Relaxed structures: Im-3m Li(100) on P-3m1 HfTe2(0001)

8 cells of Li(100) on 7 of HfTe2(0001), with [010] along [1-100]; the film is strained by −0.1% and −1.2% in the plane and +1.3% along its normal. The learned potential PET-MAD placed the film on the substrate, for up to three pairs of terminations. DFT then relaxed up to 6 Å on each side of the interface, with the rest of the substrate held and the rest of the film rigid, and the same atoms of each slab alone.

The interface (Hf14Li56Te28), relaxed in r2SCAN+rVV10:
98
Lattice="0 6.8659 0 -13.8742 -3.433 0 0 0 35.84" pbc="T T F"
Te -11.895 -2.292 6.695
Te -9.913 1.142 6.695
Te -5.949 1.142 6.695
Te -1.985 1.142 6.695
Te -7.931 4.574 6.695
Te -3.967 4.574 6.695
Te -0.003 4.574 6.695
Hf -11.896 -0.009 8.45
Hf -7.932 -0.009 8.45
Hf -3.968 -0.009 8.45
Hf -9.914 3.424 8.45
Hf -5.95 3.424 8.45
Hf -1.986 3.424 8.45
Hf -0.004 6.857 8.45
Te -9.914 -1.145 10.197
Te -5.95 -1.145 10.197
Te -11.896 2.288 10.197
Te -7.932 2.288 10.197
Te -3.968 2.288 10.197
Te -0.004 2.288 10.197
Te -1.986 5.721 10.197
Te -13.858 1.131 13.44
Te -9.925 1.129 13.444
Te -5.971 1.133 13.416
Te -1.992 1.13 13.43
Te -7.921 4.562 13.437
Te -3.939 4.565 13.415
Te -11.892 -2.316 13.454
Hf -7.937 -0.018 15.14
Hf -3.999 -0.011 15.125
Hf -5.905 3.422 15.127
Hf -1.964 3.414 15.137
Hf -11.894 -0.038 15.157
Hf -9.888 3.419 15.157
Hf -0.027 6.856 15.155
Te -11.896 2.263 16.907
Te -7.875 2.274 16.935
Te -2.034 5.705 16.936
Te -13.857 -1.173 17.044
Te -9.922 -1.172 17.047
Te -5.993 -1.167 16.967
Te -3.911 2.265 16.957
Li -8.03 0.136 18.567
Li -4.253 0.078 18.559
Li -11.883 0.196 18.563
Li -5.605 3.516 18.579
Li -1.867 3.558 18.566
Li -11.853 -2.767 18.805
Li -1.143 0.427 18.882
Li -8.69 3.886 18.892
Li -6.444 -1.321 20.531
Li -13.657 -1.152 20.55
Li -10.081 -1.143 20.55
Li -3.398 2.079 20.549
Li -13.524 1.953 20.619
Li -10.196 1.954 20.616
Li -6.772 1.939 20.675
Li -3.073 5.386 20.665
Li -1.429 0.409 22.144
Li -11.859 3.895 22.099
Li -8.41 3.853 22.13
Li -11.863 0.295 22.327
Li -8.355 0.276 22.304
Li -4.864 0.316 22.286
Li -1.498 3.712 22.303
Li -4.985 3.756 22.266
Li -13.595 -1.38 24.014
Li -10.126 -1.38 24.014
Li -6.658 -1.38 24.014
Li -13.595 2.053 24.014
Li -10.126 2.053 24.014
Li -6.658 2.053 24.014
Li -3.189 2.053 24.014
Li -3.189 5.486 24.014
Li -11.861 0.341 25.719
Li -8.393 0.341 25.719
Li -4.924 0.341 25.719
Li -1.456 0.341 25.719
Li -11.861 3.774 25.719
Li -8.393 3.774 25.719
Li -4.924 3.774 25.719
Li -1.456 3.774 25.719
Li -13.594 -1.368 27.423
Li -10.125 -1.368 27.423
Li -6.657 -1.368 27.423
Li -13.594 2.064 27.423
Li -10.125 2.064 27.423
Li -6.657 2.065 27.423
Li -3.188 2.064 27.423
Li -3.188 5.497 27.423
Li -11.86 0.35 29.294
Li -8.391 0.35 29.294
Li -4.923 0.35 29.294
Li -1.454 0.35 29.294
Li -11.86 3.783 29.294
Li -8.391 3.783 29.294
Li -4.923 3.783 29.294
Li -1.454 3.783 29.294

The strained slab of Im-3m Li(100) alone (Li56), relaxed in r2SCAN+rVV10:
56
Lattice="0 6.8659 0 -13.8742 -3.433 0 0 0 24" pbc="T T F"
Li -11.85 0.349 6.721
Li -8.37 0.342 6.731
Li -4.9 0.343 6.732
Li -1.434 0.339 6.736
Li -11.845 3.76 6.743
Li -8.387 3.771 6.738
Li -4.921 3.776 6.732
Li -1.454 3.775 6.732
Li -13.574 -1.368 8.6
Li -10.12 -1.367 8.601
Li -6.644 -1.376 8.599
Li -13.584 2.044 8.605
Li -10.112 2.042 8.606
Li -6.644 2.054 8.605
Li -3.176 2.057 8.599
Li -3.177 5.488 8.605
Li -11.85 0.335 10.317
Li -8.376 0.33 10.313
Li -4.91 0.332 10.306
Li -1.44 0.334 10.302
Li -11.849 3.763 10.302
Li -8.383 3.765 10.303
Li -4.913 3.764 10.306
Li -1.447 3.763 10.312
Li -13.583 -1.391 11.998
Li -10.115 -1.391 11.998
Li -6.646 -1.391 11.998
Li -13.583 2.042 11.998
Li -10.115 2.042 11.998
Li -6.646 2.042 11.998
Li -3.178 2.042 11.998
Li -3.178 5.475 11.998
Li -11.85 0.33 13.704
Li -8.381 0.33 13.704
Li -4.912 0.33 13.704
Li -1.444 0.33 13.704
Li -11.85 3.763 13.704
Li -8.381 3.763 13.704
Li -4.912 3.763 13.704
Li -1.444 3.763 13.704
Li -13.582 -1.379 15.408
Li -10.114 -1.379 15.408
Li -6.645 -1.379 15.408
Li -13.582 2.054 15.408
Li -10.114 2.054 15.408
Li -6.645 2.054 15.408
Li -3.177 2.054 15.408
Li -3.177 5.487 15.408
Li -11.848 0.34 17.279
Li -8.38 0.34 17.279
Li -4.911 0.339 17.279
Li -1.443 0.34 17.279
Li -11.848 3.772 17.279
Li -8.38 3.772 17.279
Li -4.911 3.772 17.279
Li -1.443 3.773 17.279
